Relaxed crystal structures

NbNi4Bi (P4/nmm), relaxed in r2SCAN:
{"group": "P4/nmm", "origin": 2, "cell": {"a": 3.61, "c": 14.231}, "sites": [["Ni", "2a", 0.75, 0.25, 0], ["Nb", "2c", 0.25, 0.25, 0.1292], ["Ni", "2c", 0.25, 0.25, 0.8666], ["Ni", "4f", 0.75, 0.25, 0.2567], ["Bi", "2c", 0.25, 0.25, 0.6066]]}

NbNi4Pb (P4/nmm), relaxed in r2SCAN:
{"group": "P4/nmm", "origin": 2, "cell": {"a": 3.598, "c": 14.167}, "sites": [["Ni", "2a", 0.75, 0.25, 0], ["Nb", "2c", 0.25, 0.25, 0.1316], ["Ni", "2c", 0.25, 0.25, 0.869], ["Ni", "4f", 0.75, 0.25, 0.2573], ["Pb", "2c", 0.25, 0.25, 0.5996]]}

NbNi4In (P4/nmm), relaxed in r2SCAN:
{"group": "P4/nmm", "origin": 2, "cell": {"a": 3.592, "c": 13.316}, "sites": [["Ni", "2a", 0.75, 0.25, 0], ["Nb", "2c", 0.25, 0.25, 0.1389], ["Ni", "2c", 0.25, 0.25, 0.8571], ["Ni", "4f", 0.75, 0.25, 0.2744], ["In", "2c", 0.25, 0.25, 0.5781]]}

KNb2Ni8Bi2 (I4/mmm), relaxed in r2SCAN:
{"group": "I4/mmm", "cell": {"a": 3.636, "c": 32.732}, "sites": [["K", "2a", 0, 0, 0], ["Bi", "4e", 0.5, 0.5, 0.08], ["Ni", "8g", 0, 0.5, 0.1389], ["Nb", "4e", 0, 0, 0.1943], ["Ni", "4e", 0.5, 0.5, 0.1919], ["Ni", "4d", 0, 0.5, 0.25]]}

Nb2Ni8TlBi2 (I4/mmm), relaxed in r2SCAN:
{"group": "I4/mmm", "cell": {"a": 3.612, "c": 33.121}, "sites": [["Tl", "2a", 0, 0, 0], ["Bi", "4e", 0.5, 0.5, 0.0804], ["Ni", "8g", 0, 0.5, 0.1398], ["Nb", "4e", 0, 0, 0.1946], ["Ni", "4e", 0.5, 0.5, 0.1927], ["Ni", "4d", 0, 0.5, 0.25]]}

Nb2Ni8InBi2 (I4/mmm), relaxed in r2SCAN:
{"group": "I4/mmm", "cell": {"a": 3.612, "c": 32.454}, "sites": [["In", "2a", 0, 0, 0], ["Bi", "4e", 0.5, 0.5, 0.0765], ["Ni", "8g", 0, 0.5, 0.1375], ["Nb", "4e", 0, 0, 0.1933], ["Ni", "4e", 0.5, 0.5, 0.1916], ["Ni", "4d", 0, 0.5, 0.25]]}

Nb2Ni8TlSb2 (I4/mmm), relaxed in r2SCAN:
{"group": "I4/mmm", "cell": {"a": 3.621, "c": 31.649}, "sites": [["Tl", "2a", 0, 0, 0], ["Sb", "4e", 0.5, 0.5, 0.0777], ["Ni", "8g", 0, 0.5, 0.1345], ["Nb", "4e", 0, 0, 0.1922], ["Ni", "4e", 0.5, 0.5, 0.1901], ["Ni", "4d", 0, 0.5, 0.25]]}

Nb3Ni11TlSb2 (P4/mmm), relaxed in r2SCAN:
{"group": "P4/mmm", "cell": {"a": 3.616, "c": 19.563}, "sites": [["Tl", "1a", 0, 0, 0], ["Sb", "2h", 0.5, 0.5, 0.1264], ["Ni", "4i", 0, 0.5, 0.2182], ["Nb", "2g", 0, 0, 0.3121], ["Ni", "2h", 0.5, 0.5, 0.3081], ["Ni", "4i", 0, 0.5, 0.405], ["Nb", "1d", 0.5, 0.5, 0.5], ["Ni", "1b", 0, 0, 0.5]]}

Nb4W2NiTl2 (I4/mmm), relaxed in r2SCAN:
{"group": "I4/mmm", "cell": {"a": 3.228, "c": 32.325}, "sites": [["Ni", "2a", 0, 0, 0], ["Nb", "4e", 0.5, 0.5, 0.0459], ["W", "4e", 0, 0, 0.0935], ["Nb", "4e", 0.5, 0.5, 0.1408], ["Tl", "4e", 0, 0, 0.2061]]}

Nb4Ni14TlSb2 (I4/mmm), relaxed in r2SCAN:
{"group": "I4/mmm", "cell": {"a": 3.615, "c": 46.499}, "sites": [["Tl", "2a", 0, 0, 0], ["Sb", "4e", 0.5, 0.5, 0.053], ["Ni", "8g", 0, 0.5, 0.0916], ["Nb", "4e", 0, 0, 0.1311], ["Ni", "4e", 0.5, 0.5, 0.1295], ["Ni", "8g", 0, 0.5, 0.1702], ["Nb", "4e", 0.5, 0.5, 0.2103], ["Ni", "4e", 0, 0, 0.21], ["Ni", "4d", 0, 0.5, 0.25]]}

Nb4Ni14PbSb2 (I4/mmm), relaxed in r2SCAN:
{"group": "I4/mmm", "cell": {"a": 3.601, "c": 46.796}, "sites": [["Pb", "2a", 0, 0, 0], ["Sb", "4e", 0.5, 0.5, 0.0529], ["Ni", "8g", 0, 0.5, 0.0919], ["Nb", "4e", 0, 0, 0.1313], ["Ni", "4e", 0.5, 0.5, 0.13], ["Ni", "8g", 0, 0.5, 0.1705], ["Nb", "4e", 0.5, 0.5, 0.2104], ["Ni", "4e", 0, 0, 0.2101], ["Ni", "4d", 0, 0.5, 0.25]]}

Nb4Ni14TlTe2 (I4/mmm), relaxed in r2SCAN:
{"group": "I4/mmm", "cell": {"a": 3.633, "c": 46.572}, "sites": [["Tl", "2a", 0, 0, 0], ["Te", "4e", 0.5, 0.5, 0.0546], ["Ni", "8g", 0, 0.5, 0.0926], ["Nb", "4e", 0, 0, 0.1319], ["Ni", "4e", 0.5, 0.5, 0.1305], ["Ni", "8g", 0, 0.5, 0.1707], ["Nb", "4e", 0.5, 0.5, 0.2106], ["Ni", "4e", 0, 0, 0.2103], ["Ni", "4d", 0, 0.5, 0.25]]}

Ta2Nb3Ni17TlSb2 (P4/mmm), relaxed in r2SCAN:
{"group": "P4/mmm", "cell": {"a": 3.61, "c": 26.971}, "sites": [["Tl", "1a", 0, 0, 0], ["Sb", "2h", 0.5, 0.5, 0.0915], ["Ni", "4i", 0, 0.5, 0.1582], ["Nb", "2g", 0, 0, 0.2264], ["Ni", "2h", 0.5, 0.5, 0.2236], ["Ni", "4i", 0, 0.5, 0.2939], ["Ta", "2h", 0.5, 0.5, 0.363], ["Ni", "2g", 0, 0, 0.3623], ["Ni", "4i", 0, 0.5, 0.4311], ["Nb", "1b", 0, 0, 0.5], ["Ni", "1d", 0.5, 0.5, 0.5]]}
